Relaxed surfaces of Mg2Ir5AsB2 (P4/mbm)

Miller indices refer to the conventional cell with roughly a = 9.4 Å, c = 2.9 Å. A slab's termination, or an adsorbate's site, needn't be the most stable one. Unless it was free, the lattice is the bulk crystal's, which may come from another functional.

A (110) slab (8 As, 16 B, 40 Ir and 16 Mg atoms), relaxed in r2SCAN:
80
Lattice="5.9257 0 0 0 13.2843 0 0 0 27.6043" pbc="T T F"
As 0 0.14 7.253
As 0 6.502 7.253
B 2.963 3.321 7.913
Ir 1.478 1.897 8.244
Ir 4.448 1.897 8.244
Ir 1.478 4.745 8.244
Ir 4.448 4.745 8.244
Mg 0 9.963 8.281
Mg 2.963 9.963 8.274
B 0 3.321 8.748
Ir 1.414 7.577 9.041
Ir 4.511 7.577 9.041
Ir 1.414 12.35 9.041
Ir 4.511 12.35 9.041
Mg 2.963 0.982 10.383
Mg 2.963 5.66 10.383
B 0 8.293 10.421
B 2.963 8.256 10.375
B 0 11.633 10.421
B 2.963 11.67 10.375
Ir 1.464 3.321 10.549
Ir 4.461 3.321 10.549
Ir 1.499 9.963 10.518
Ir 4.427 9.963 10.518
Mg 0 0.992 10.565
Mg 0 5.65 10.565
Ir 1.495 7.598 11.914
Ir 4.431 7.598 11.914
Ir 1.495 12.329 11.914
Ir 4.431 12.329 11.914
B 0 3.321 12.082
B 2.963 3.321 12.073
Mg 0 9.963 12.791
Mg 2.963 9.963 12.817
Ir 1.491 1.912 12.895
Ir 4.435 1.912 12.895
Ir 1.491 4.73 12.895
Ir 4.435 4.73 12.895
As 0 0.001 13.807
As 2.963 -0.001 13.797
As 0 6.641 13.807
As 2.963 6.643 13.797
Ir 1.472 8.554 14.71
Ir 4.454 8.554 14.71
Ir 1.472 11.372 14.71
Ir 4.454 11.372 14.71
Mg 0 3.321 14.787
Mg 2.963 3.321 14.813
B 0 9.963 15.532
B 2.963 9.963 15.522
Ir 1.468 0.956 15.691
Ir 4.458 0.956 15.691
Ir 1.468 5.687 15.691
Ir 4.458 5.687 15.691
Mg 2.963 7.634 17.039
Mg 2.963 12.292 17.039
Ir 1.464 3.321 17.086
Ir 4.461 3.321 17.086
Ir 1.499 9.963 17.055
Ir 4.427 9.963 17.055
B 0 1.614 17.229
B 2.963 1.651 17.184
B 0 5.028 17.229
B 2.963 4.991 17.184
Mg 0 7.624 17.221
Mg 0 12.302 17.221
Ir 1.548 0.934 18.564
Ir 4.377 0.934 18.564
Ir 1.548 5.708 18.564
Ir 4.377 5.708 18.564
B 2.963 9.963 18.857
Mg 0 3.321 19.33
Mg 2.963 3.321 19.323
Ir 1.485 8.539 19.361
Ir 4.441 8.539 19.361
Ir 1.485 11.387 19.361
Ir 4.441 11.387 19.361
B 0 9.963 19.691
As 2.963 6.782 20.351
As 2.963 13.144 20.351

A (211) slab (10 As, 20 B, 50 Ir and 20 Mg atoms), relaxed in r2SCAN with the first 33 atoms held:
100
Lattice="9.8496 0 0 -1.7825 10.9624 0 0 0 26.1326" pbc="T T F"
Ir 3.286 10.755 10.965
Ir 4.804 5.376 11.135
Ir 7.388 6.936 11.147
Mg 4.719 8.19 11.223
B 2.926 6.288 11.708
B 7.406 9.026 11.709
Ir 1.594 1.969 12.002
Ir 2.017 8.228 12.019
As 0.914 10.579 12.011
Ir 5.839 10.579 12.011
B 6.055 1.17 12.312
B 0.684 3.909 12.314
Mg 8.741 2.006 12.798
Ir 6.073 3.261 12.874
Ir 8.656 4.821 12.887
Ir -1.457 10.404 13.056
Ir 1.36 5.827 13.221
As 6.285 5.827 13.221
Mg -0.651 7.707 13.163
Mg 3.371 3.946 13.28
Ir 4.177 1.249 13.386
Ir 3.913 6.832 13.556
Ir 6.496 8.392 13.568
Mg 3.828 9.647 13.644
B 2.035 7.744 14.129
B 6.514 10.483 14.13
As 1.805 1.074 14.432
Ir 6.73 1.074 14.432
Ir 0.702 3.426 14.424
Ir 1.126 9.684 14.44
B 5.164 2.627 14.734
B -0.207 5.365 14.735
Mg 7.85 3.463 15.219
As 2.719 7.676 7.093
Ir 3.6 5.398 7.449
Ir 7.57 7.92 7.447
B 6.19 9.43 7.539
Ir 1.581 10.179 7.534
B 2.475 1.053 7.613
As 8.145 2.995 7.692
Mg -1.13 10.243 7.726
Ir 7.938 0.503 8.2
Mg 5.216 1.141 8.191
Ir 0.501 1.953 8.192
Mg 0.988 4.809 8.157
Ir 0.364 7.629 8.277
Ir 3.084 2.929 8.418
Ir 4.294 9.295 8.401
Mg 5.6 6.698 8.696
Ir 5.729 3.857 8.81
Ir 8.235 5.442 8.773
B 3.898 4.75 9.31
B 8.335 7.526 9.282
Ir 2.874 6.842 9.618
As 1.826 9.095 9.634
Ir 2.459 0.537 9.716
Ir 6.725 9.181 9.697
B 1.569 2.524 9.862
B 5.14 10.71 9.852
Mg 9.62 0.586 10.399
Ir 6.951 1.85 10.537
Ir -0.338 3.415 10.539
As 7.206 4.336 10.681
Mg 0.237 6.261 10.695
Ir -0.558 8.974 10.705
Mg 4.255 2.491 10.811
Ir 2.235 4.422 10.835
Ir 5.208 4.723 15.241
Ir 7.752 6.256 15.218
Ir 9.351 0.88 15.385
Mg 8.333 9.152 15.541
Mg 2.495 5.379 15.645
Ir 0.487 7.226 15.585
Ir 3.277 2.653 15.698
As 5.385 7.338 15.681
Ir 3.055 8.283 15.89
Ir 5.637 9.795 15.883
Mg 4.665 0.189 15.974
B 7.439 0.95 16.49
B 1.119 9.186 16.51
Ir -0.208 4.818 16.832
Ir 5.777 2.583 16.886
Ir 1.918 0.375 16.969
B 4.425 4.153 17.319
B -1.076 6.67 17.297
Ir 6.945 7.655 17.509
Ir 4.385 6.244 17.562
Ir 8.43 2.372 17.667
Mg 6.962 4.905 17.75
As 0.934 2.438 17.9
Ir 2.504 4.159 17.945
Ir -0.384 8.651 17.856
Mg 7.411 10.488 18.039
Ir 6.398 0.102 18.127
Mg 1.711 6.861 18.085
Ir 2.257 9.769 18.169
Mg 3.844 1.651 18.436
B 6.748 1.996 18.656
As 4.391 8.561 18.696
B 0.397 10.269 18.746

A (111) slab (8 As, 16 B, 40 Ir and 16 Mg atoms), relaxed in r2SCAN:
80
Lattice="9.8496 0 0 0.8913 9.8092 0 0 0 25.1434" pbc="T T F"
Mg 2.669 1.184 7.34
As 3.943 3.863 7.528
As 9.559 8.962 7.688
Ir 4.103 6.297 7.949
B 5.318 0.382 7.964
B 7.808 5.587 8.042
Ir 2.135 8.531 7.964
Mg 1.475 5.798 8.069
Ir 6.268 4.387 8.213
Ir 9.901 1.218 8.267
Ir 4.79 8.954 8.544
Mg 7.367 2.001 8.57
Ir 9.227 3.971 8.646
Ir 8.947 6.884 8.975
Ir 2.049 3.246 9.074
B 3.211 7.468 9.299
Ir 4.706 1.749 9.388
Ir 7.49 9.42 9.379
Mg 6.155 6.86 9.615
B 7.703 4.815 9.801
B 10.063 2.394 9.884
Mg 1.982 0.461 9.988
Ir 3.305 5.607 10.447
B 5.56 9.598 10.434
Ir 1.436 7.774 10.508
Ir 9.092 0.568 10.825
Ir 5.874 4.071 10.803
Mg 0.614 5.12 10.828
As 3.53 3.263 11.042
As 8.943 8.156 11.104
Ir 4.072 8.155 11.239
Ir 8.487 3.24 11.255
Mg 6.507 1.421 11.555
Ir 7.879 5.914 11.659
Ir 1.25 2.436 11.776
B 2.454 6.72 11.973
Ir 3.839 0.922 12.09
Ir 6.673 8.615 12.081
Mg 5.163 6.068 12.494
B 9.173 1.648 12.574
B 6.962 4.091 12.569
Mg 2.013 9.48 12.65
Ir 2.445 4.817 13.053
Ir 10.353 6.934 13.063
B 4.722 8.829 13.171
Ir 5.034 3.303 13.367
Ir 9.147 9.635 13.485
Mg 9.628 4.319 13.588
Ir 7.648 2.499 13.889
Ir 3.104 7.394 13.905
As 8.083 7.393 14.039
As 2.754 2.477 14.102
Mg 5.671 0.62 14.316
Ir 0.411 1.668 14.341
Ir 7.042 5.171 14.319
Ir 5.74 7.774 14.636
Ir 2.979 0.133 14.697
B 1.616 5.951 14.71
Mg 4.303 5.278 15.155
B 8.432 0.924 15.342
B 6.072 3.346 15.26
Mg 1.021 8.688 15.529
Ir 1.579 3.991 15.756
Ir 9.535 6.129 15.764
B 3.964 8.081 15.844
Ir 4.236 2.493 16.069
Ir 8.079 8.665 16.168
Ir 6.907 1.768 16.497
Mg 8.767 3.739 16.573
Ir 2.386 6.595 16.599
Ir 9.866 1.352 16.93
Ir 6.233 4.522 16.877
B 8.326 0.153 17.102
Mg 5.701 9.751 17.074
B 0.966 5.357 17.179
Ir 5.041 7.017 17.179
Ir 3.073 9.252 17.194
As 7.466 6.587 17.456
As 2.342 1.877 17.615
Mg 3.616 4.556 17.804

A (301) slab (10 As, 20 B, 50 Ir and 20 Mg atoms), relaxed in r2SCAN:
100
Lattice="9.3934 0 0 0 12.9323 0 0 0 24.952" pbc="T T F"
As 9.247 3.978 7.532
B 1.216 8.737 7.53
Ir 0.656 6.799 7.643
As 4.356 11.802 7.609
Mg 7.738 8.364 7.665
Ir 6.653 11.15 7.661
Mg 1.68 12.709 7.657
Ir 9.374 10.576 7.823
B 8.257 12.444 7.886
Ir 8.735 1.566 8.074
Ir 2.736 10.066 8.257
Mg 3.203 7.328 8.428
B 3.567 3.251 8.457
Ir 7.384 5.684 8.474
Ir 3.973 1.201 8.55
Mg 6.308 2.933 8.58
Ir 4.747 5.156 8.826
B 5.831 7.073 8.77
Ir 5.366 9.109 8.998
Ir 2.047 4.629 9.09
Ir 6.749 0.195 9.492
B 1.206 10.729 9.533
Mg 1.613 1.97 9.618
Ir 0.711 8.614 9.644
As 9.365 6.087 9.829
Mg 7.766 10.359 9.938
Ir 0.033 12.589 9.881
B 8.23 1.544 10.067
Ir 8.759 3.661 10.106
Ir 2.704 12.097 10.363
B 3.518 5.309 10.513
Ir 7.395 7.655 10.485
Ir 3.98 3.164 10.598
As 4.693 0.581 10.751
Mg 3.112 9.351 10.808
Mg 6.363 4.924 10.933
Ir 4.704 7.165 10.886
B 5.837 9.049 11.053
Ir 5.391 11.153 11.22
Ir 2.002 6.644 11.345
Ir 6.704 2.221 11.499
Ir 0.695 10.584 11.678
B 1.19 12.733 11.699
Mg 1.627 3.918 11.84
Ir 0.018 1.691 11.936
As 9.369 8.155 11.993
Mg 7.768 12.422 12.003
B 8.247 3.538 12.23
Ir 8.717 5.67 12.284
Ir 2.705 1.208 12.396
Ir 7.402 9.636 12.556
Ir 4.02 5.173 12.668
B 3.551 7.305 12.722
Mg 3.071 11.354 12.949
As 4.673 2.688 12.959
Ir 4.715 9.152 13.016
Mg 6.324 6.925 13.112
Ir 5.391 0.26 13.275
B 5.886 11.043 13.253
Ir 2.007 8.623 13.453
Ir 6.699 4.199 13.607
Ir 0.694 12.623 13.732
B 1.141 1.794 13.899
Mg 1.666 5.92 14.019
Mg 7.809 1.492 14.144
Ir 0.007 3.679 14.066
As 9.389 10.263 14.201
B 8.215 5.535 14.439
Ir 8.676 7.68 14.354
Ir 2.699 3.189 14.467
Ir 7.4 11.679 14.589
Ir 4.063 7.183 14.846
B 3.534 9.3 14.886
Mg 3.069 0.485 15.014
As 4.669 4.756 15.123
Ir 4.73 11.187 15.071
Ir 5.408 2.229 15.308
Mg 6.31 8.874 15.335
B 5.902 0.115 15.419
Ir 2.053 10.648 15.46
Ir 6.744 6.214 15.862
Ir 0.669 1.735 15.954
Ir 0.05 5.688 16.126
B 1.134 3.771 16.182
Mg 1.611 7.911 16.372
Ir 8.67 9.642 16.402
Mg 7.899 3.516 16.524
Ir 2.687 5.159 16.478
B 8.264 7.593 16.495
Ir 7.433 0.778 16.695
Ir 4.039 9.277 16.879
Ir 4.677 0.268 17.129
B 3.56 11.332 17.066
Mg 3.041 2.479 17.287
Ir 5.353 4.045 17.309
Mg 6.376 11.067 17.295
As 9.052 11.974 17.343
Ir 1.956 12.625 17.291
B 5.912 2.106 17.422
As 4.55 6.865 17.42

A (311) slab (10 As, 20 B, 50 Ir and 20 Mg atoms), relaxed in r2SCAN:
100
Lattice="9.8496 0 0 -2.6738 12.6528 0 0 0 24.8304" pbc="T T F"
As 7.053 5.572 7.641
Ir 3.027 12.106 7.696
B 1.348 3.781 7.822
Mg 4.695 9.528 7.819
Mg 0.08 7.414 7.885
As 0.678 11.493 7.891
Ir 2.351 2.08 8.028
B 6.923 1.044 8.213
B 7.229 10.382 8.218
Mg -0.316 1.854 8.301
Ir -0.472 4.702 8.293
Ir 7.25 8.334 8.265
Ir 5.718 12.007 8.329
Mg 4.348 3.959 8.414
Ir 2.191 5.731 8.384
Ir 7.042 3.206 8.498
Ir 4.746 6.753 8.532
B 2.925 7.77 8.522
Ir 2.098 9.686 8.75
Ir -1.472 12.032 9.171
Ir 5.027 1.377 9.375
B 0.652 5.569 9.837
Mg -0.621 9.498 9.778
Ir 1.524 3.63 10.052
Mg 3.844 11.379 10.085
As 2.724 1.136 10.208
B 6.475 12.354 10.236
Ir 7.631 1.281 10.348
B 6.047 2.914 10.297
Ir -1.244 6.597 10.312
As 6.267 7.515 10.287
Ir 6.521 10.164 10.255
Ir 1.338 7.608 10.377
Ir 3.942 8.592 10.541
Ir 6.093 5.065 10.565
Mg 8.718 3.756 10.689
Ir 1.09 11.603 10.75
Mg 3.364 5.747 10.774
B 2.04 9.625 10.831
Ir 0.363 1.268 11.331
Ir 4.12 3.152 11.405
B -0.188 7.427 11.921
Mg -1.514 11.323 11.944
Mg 5.6 0.658 12.051
Ir 0.71 5.455 12.054
Ir 5.615 12.019 12.225
Ir 7.743 8.444 12.297
B 8.298 1.557 12.405
As 1.805 3.139 12.415
Ir 6.73 3.139 12.415
B 5.162 4.721 12.425
Ir 0.469 9.465 12.415
As 5.393 9.465 12.415
Ir 3.044 10.486 12.533
Ir 5.172 6.912 12.605
Ir 2.901 0.823 12.776
Mg 7.86 5.62 12.779
Mg 2.451 7.608 12.886
B 1.125 11.504 12.91
Ir -0.509 3.126 13.425
Ir 3.248 5.009 13.5
B -1.103 9.305 14
Mg 0.247 0.53 14.057
Mg 4.743 2.522 14.142
Ir -0.153 7.328 14.081
Ir 7.368 1.212 14.265
Ir 6.845 10.339 14.289
B 7.413 3.363 14.533
Ir 5.83 4.996 14.483
Ir -0.401 11.322 14.454
As 4.52 11.415 14.544
Ir 2.181 12.333 14.518
As 0.887 5.141 14.622
B 4.312 6.577 14.594
Ir 4.266 8.766 14.575
Mg 6.943 7.551 14.746
Ir 2.087 2.647 14.778
B 2.959 0.709 14.993
Mg 1.558 9.432 15.053
Ir 8.433 4.901 15.455
Ir 2.409 6.898 15.659
Ir -1.161 9.245 16.08
Ir 6.419 3.071 16.333
B -1.988 11.161 16.308
Ir 6.041 12.178 16.298
Ir 1.42 0.547 16.446
Mg 9.112 2.318 16.417
Ir 4.083 1.576 16.538
Mg 3.927 4.424 16.53
Ir 5.068 6.923 16.502
B 6.537 5.233 16.618
B 3.557 8.548 16.613
Ir 3.536 10.596 16.565
Ir 1.26 4.197 16.803
As 0.259 7.438 16.939
Mg 0.857 11.517 16.946
B 2.263 2.497 17.008
Mg 6.092 9.402 17.012
Ir 7.759 6.824 17.134
As 6.407 0.706 17.19

A (221) slab (10 As, 20 B, 50 Ir and 20 Mg atoms), relaxed in r2SCAN with the first 34 atoms held:
100
Lattice="11.1063 0 0 3.1616 10.6468 0 0 0 25.3768" pbc="T T F"
Ir 4.89 2.475 10.647
Ir 10.899 9.306 10.647
Ir 7.027 7.634 10.957
Ir 5.346 9.887 10.957
Mg 8.137 10.216 11.143
Ir 7.154 1.195 11.583
B 12.504 5.187 11.582
Ir 3.182 6.518 11.583
B 4.966 7.85 11.584
Mg 9.333 2.82 12.023
Ir 1.018 3.15 12.209
Ir 10.443 5.403 12.209
Ir 6.571 3.73 12.519
Ir 12.58 10.561 12.519
As 0.811 0.605 12.688
B 5.37 1.937 12.688
Mg 3.78 4.068 12.688
As 7.945 5.928 12.688
Mg 12.11 7.789 12.688
B 10.52 9.92 12.688
Ir 3.309 1.296 12.858
Ir 9.318 8.127 12.858
Ir 5.446 6.454 13.168
Ir 3.765 8.707 13.168
Mg 6.557 9.036 13.354
Ir 5.574 0.015 13.794
B 10.923 4.007 13.793
Ir 1.601 5.339 13.794
B 3.386 6.67 13.795
Mg 7.752 1.641 14.234
Ir 10.544 1.97 14.42
Ir 8.862 4.223 14.42
Ir 4.99 2.55 14.73
Ir 10.999 9.381 14.73
B 4.416 7.439 7.343
Ir 6.063 8.668 7.405
As 4.3 2.847 7.71
Mg 12.436 5.136 7.67
As 11.087 8.635 7.71
Ir 4.146 5.39 7.993
Ir 2.375 7.763 7.993
Mg 6.937 6.293 8.09
Mg 4.035 10.182 8.09
B 10.518 1.739 8.349
Ir 1.364 2.239 8.327
B 8.634 4.264 8.349
Ir 9.669 5.994 8.327
Ir 6.437 3.676 8.554
Ir 12.49 10.447 8.554
Mg 6.507 0.712 8.744
Ir 3.69 0.498 8.799
Ir 8.662 8.719 8.799
Ir 8.713 2.358 9.334
B 6.616 9.081 9.314
B 2.942 6.339 9.397
Ir 4.717 7.663 9.485
Mg 10.838 3.943 9.702
Ir 2.547 4.269 10.087
Ir 11.951 6.55 10.087
Ir 11.001 1.111 10.42
As 2.464 1.794 10.433
Ir 8.169 4.906 10.42
As 9.555 7.175 10.433
B 8.923 0.463 10.465
B 6.957 3.099 10.465
Mg 5.356 5.238 10.489
Mg 13.68 8.967 10.489
Mg 2.153 2.856 14.823
Mg 10.484 6.574 14.823
Ir 1.7 0.099 14.949
B 3.793 0.73 14.91
As 6.34 4.664 14.944
Ir 7.713 6.925 14.949
B 8.913 8.752 14.91
As 13.41 10.074 14.944
Ir 3.943 5.306 15.252
Ir 13.343 7.593 15.252
Mg 5.013 7.885 15.508
Ir 7.179 9.501 15.922
Ir 11.131 4.162 16.022
B 1.85 5.524 16.021
B 9.406 2.875 16.332
Ir 9.068 0.793 16.538
Ir 7.314 3.144 16.538
Mg 6.208 0.489 16.586
Ir 3.348 1.337 16.832
Ir 9.369 8.153 16.832
Ir 6.198 5.805 17.079
Ir 3.357 9.612 17.079
Mg 0.572 1.738 17.152
Ir 2.766 3.933 17.218
Mg 8.963 5.377 17.152
Ir 11.692 6.855 17.218
B 7.393 7.49 17.157
B 5.312 10.278 17.157
As 5.043 3.015 17.682
B 12.297 5.033 17.678
Mg 3.486 6.745 17.705
As 11.46 9.3 17.682
Ir 5.706 8.402 17.963

A (211) slab (10 As, 20 B, 50 Ir and 20 Mg atoms), relaxed in r2SCAN with the first 36 atoms held:
100
Lattice="9.8496 0 0 -1.7825 10.9624 0 0 0 26.4274" pbc="T T F"
Mg -0.651 7.707 11.036
Ir 1.36 5.827 11.095
As 6.285 5.827 11.095
Mg 3.371 3.946 11.153
Ir 4.177 1.249 11.26
Ir 3.913 6.832 11.43
Ir 6.496 8.392 11.442
Mg 3.828 9.647 11.518
B 2.035 7.744 12.002
B 6.514 10.483 12.004
As 1.805 1.074 12.305
Ir 6.73 1.074 12.305
Ir 0.702 3.426 12.297
Ir 1.126 9.684 12.314
B 5.164 2.627 12.607
B -0.207 5.365 12.608
Mg 7.85 3.463 13.093
Ir 5.182 4.718 13.169
Ir 7.765 6.277 13.181
Ir 9.284 0.898 13.351
Ir 0.469 7.283 13.516
As 5.393 7.283 13.516
Mg 8.307 9.164 13.457
Mg 2.48 5.403 13.575
Ir 3.286 2.706 13.681
Mg 4.719 0.141 13.939
Ir 3.022 8.289 13.851
Ir 5.605 9.849 13.863
B 7.406 0.977 14.425
B 1.144 9.201 14.424
Ir 2.017 0.179 14.735
As 0.914 2.53 14.727
Ir 5.839 2.53 14.727
Ir -0.189 4.882 14.719
B 4.272 4.084 15.028
B -1.098 6.822 15.03
As 1.888 9.225 7.211
B 3.602 5.161 7.419
Ir 2.654 6.917 7.686
Ir 6.631 9.36 7.73
Ir 2.465 0.608 7.809
B 5.259 10.867 7.846
B 1.549 2.436 7.884
Mg 9.598 0.686 8.049
As 7.301 4.469 8.053
Ir 7.051 1.955 8.507
Mg 4.304 2.546 8.504
Ir -0.367 3.378 8.496
Mg 0.081 6.234 8.477
Ir 2.205 4.331 8.644
Ir -0.52 9.009 8.639
Ir 3.365 10.77 8.744
Ir 4.824 5.336 9.011
Mg 4.664 8.183 8.985
Ir 7.29 6.867 9.135
B 7.436 8.984 9.545
B 2.914 6.274 9.602
As 0.934 10.539 9.916
Ir 1.607 1.994 10.002
Ir 1.988 8.313 9.974
Ir 5.829 10.631 9.993
B 6.046 1.226 10.165
B 0.619 3.946 10.196
Mg 8.736 2.023 10.705
Ir 6.035 3.338 10.815
Ir 8.601 4.863 10.833
Ir -1.44 10.428 11
Mg 6.942 4.946 15.461
Ir 6.856 7.736 15.526
Ir 4.311 6.176 15.551
Ir 8.437 2.339 15.667
Ir -0.398 8.707 15.839
Mg 7.42 10.573 15.844
Ir 2.404 4.101 15.999
Mg 1.582 6.804 15.957
As 4.481 8.781 15.991
Ir 6.524 0.292 16.16
Ir 2.181 9.709 16.168
Mg 3.799 1.582 16.273
B 0.223 10.668 16.818
B 6.558 2.41 16.864
Ir 1.069 1.675 17.08
Ir 4.944 3.992 17.146
Ir 8.741 6.401 17.15
B 3.557 5.541 17.642
B 7.803 8.228 17.598
Ir 7.797 3.954 17.819
Ir 3.455 7.647 17.868
Ir 5.947 9.169 17.866
Mg 6.038 6.371 17.996
Ir -1.231 10.042 18.139
As 0.25 3.641 18.233
Mg 8.333 0.985 18.252
Ir 1.626 5.531 18.257
Ir 5.469 1.318 18.397
Mg 0.806 8.213 18.414
Ir 3.108 0.039 18.456
B 6.223 3.12 18.649
Mg 3 2.932 18.667
As 3.466 9.861 19.109
